Relaxed point defects in ScVO3 (Pnma)

Each is one defect in a periodic cell, named by the atoms that it adds and removes. Nearby atoms may have rearranged, and its site needn't be the most stable one. Unless it was free, the lattice is the bulk crystal's, which may come from another functional.

One O vacancy (O47Sc16V16, net moment 2 μB), relaxed in r2SCAN+U:
79
Lattice="0 0 10.0704 -5.3363 7.6917 -5.0352 0 -15.3834 0" pbc="T T T"
O -4.978 -1.921 -4.325
O -4.963 5.782 -4.296
Sc -4.972 -5.783 -2.684
Sc -4.994 1.93 -2.633
V -2.743 -3.813 -2.459
V -2.684 -0.012 -2.53
O -3.067 -5.779 -1.779
O -3.058 1.911 -1.797
O -4.296 -8.263 -1.569
O -4.284 -0.712 -1.574
O -4.3 4.418 -1.573
O -1.643 -10.951 -0.968
O -1.638 -8.262 -0.955
O -1.615 -0.535 -0.967
O -1.646 -3.217 -0.868
Sc -3.05 -9.61 -0.158
V -5.305 -3.842 -0.057
V -0.011 -11.541 -0.008
V -0.022 -3.829 0.003
Sc -2.946 -1.825 -0.017
Sc -2.326 -5.744 0.092
Sc -2.323 1.891 0.094
O -4.965 -1.983 0.673
O -4.978 5.78 0.719
O -3.702 -4.389 0.924
O -3.677 0.482 0.896
O -3.715 3.22 0.945
O -3.726 -7.074 0.951
O -1.042 -12.095 1.578
O -1.032 -7.153 1.595
O -1.033 -4.417 1.601
O -1.049 0.569 1.564
O -2.352 -9.599 1.75
O -2.288 -1.917 1.866
Sc -5.003 -5.721 2.402
Sc -5.013 1.936 2.414
V -2.704 -7.671 2.518
V -2.67 -3.864 2.533
V -2.672 0.008 2.538
V -2.679 3.843 2.496
Sc -0.469 -9.553 2.56
Sc -0.339 -1.924 2.641
O -3.047 1.922 3.246
O -3.054 -5.767 3.259
O -4.32 -3.294 3.43
O -4.314 -0.577 3.441
O -4.302 -8.294 3.459
O -4.291 4.411 3.462
O -1.559 -10.911 4.018
O -1.642 -8.27 4.077
O -1.645 -3.285 4.116
O -1.638 -0.543 4.117
O -0.357 -13.395 4.3
O -0.369 -5.794 4.305
Sc -3.032 -9.631 4.903
Sc -3.023 -1.929 4.936
V -0.003 -15.361 5.043
V -5.325 -7.688 5.022
V -0.003 -7.727 5.012
V -0.002 -3.861 5.045
Sc -2.31 -5.723 5.178
Sc -2.317 1.917 5.156
O -3.711 -7.108 5.977
O -3.753 -4.43 5.961
O -3.724 0.567 5.977
O -3.7 3.274 5.963
O -1.042 -12.086 6.592
O -1.036 -7.115 6.594
O -1.031 -4.405 6.616
O -1.063 0.623 6.594
O -2.296 -9.608 6.801
O -2.307 -1.895 6.818
V -2.666 -7.688 7.541
V -2.67 3.846 7.534
Sc -0.365 -9.639 7.646
Sc -0.378 -1.962 7.652
O -0.387 -13.462 9.337
O -0.391 -5.763 9.347
V -0.01 -7.692 10.057

One V vacancy (O48Sc16V15, net moment 5 μB), relaxed in r2SCAN+U:
79
Lattice="0 0 10.0704 -5.3363 7.6917 -5.0352 0 -15.3834 0" pbc="T T T"
O -4.934 5.585 -4.399
O -5.017 -1.874 -4.332
Sc -5.016 -5.859 -2.699
Sc -4.979 1.864 -2.617
V -2.682 -3.813 -2.506
V -2.655 0.045 -2.489
V -2.708 3.897 -2.503
O -3.02 -5.754 -1.796
O -3 1.893 -1.78
O -4.349 -0.459 -1.676
O -4.282 -8.151 -1.595
O -4.282 -3.171 -1.552
O -4.334 4.534 -1.578
O -1.621 -10.767 -1.022
O -1.718 -8.117 -0.965
O -1.617 -3.232 -0.952
O -1.761 -0.488 -1.038
Sc -3.071 -9.515 -0.153
Sc -3.03 -1.875 -0.106
V -0.051 -11.486 -0.04
V -0.003 -7.682 0.005
V -5.333 0.038 0.003
V -5.307 3.874 0.002
Sc -2.336 -5.779 0.126
Sc -2.122 1.718 0.157
O -4.999 -1.866 0.674
O -4.985 5.795 0.757
O -3.703 -7.122 0.943
O -3.733 -4.402 0.93
O -3.666 0.47 0.919
O -3.708 3.196 0.925
O -1.078 -12.204 1.552
O -1.07 -7.182 1.579
O -1.081 -4.525 1.585
O -1.018 0.453 1.68
O -2.308 -9.551 1.765
O -2.292 -1.929 1.799
Sc -5.01 -5.688 2.397
Sc -0.303 -1.66 2.389
Sc -4.948 1.957 2.403
V -2.727 -7.693 2.537
V -2.649 -3.842 2.507
V -2.67 -0.005 2.548
V -2.672 3.838 2.478
Sc -0.378 -9.551 2.649
O -3.017 -5.824 3.186
O -4.167 -8.28 3.335
O -3.035 1.916 3.262
O -4.299 -3.191 3.392
O -4.299 4.423 3.401
O -4.314 -0.522 3.508
O -1.609 -8.204 4.049
O -1.643 -10.889 4.054
O -1.644 -0.612 4.135
O -1.753 -3.448 4.219
O -0.372 -13.453 4.293
O -0.347 -5.787 4.349
Sc -3.091 -9.508 4.864
Sc -3.027 -1.955 4.922
V -0.018 -11.502 5.001
V -0.032 0.007 5.036
V -5.327 3.807 5.043
Sc -2.317 -5.592 5.1
Sc -2.294 1.941 5.17
O -3.762 -4.356 6.007
O -3.645 0.526 6.023
O -3.747 3.174 6.048
O -3.506 -7.063 6.053
O -1.087 -12.065 6.564
O -1.052 -4.434 6.621
O -1.038 0.621 6.623
O -0.923 -7.186 6.743
O -2.355 -9.498 6.81
O -2.31 -1.852 6.846
V -2.646 -7.612 7.497
Sc -0.369 -9.523 7.638
Sc -0.354 -1.877 7.744
O -0.369 -13.211 9.275
O -0.341 -5.783 9.394
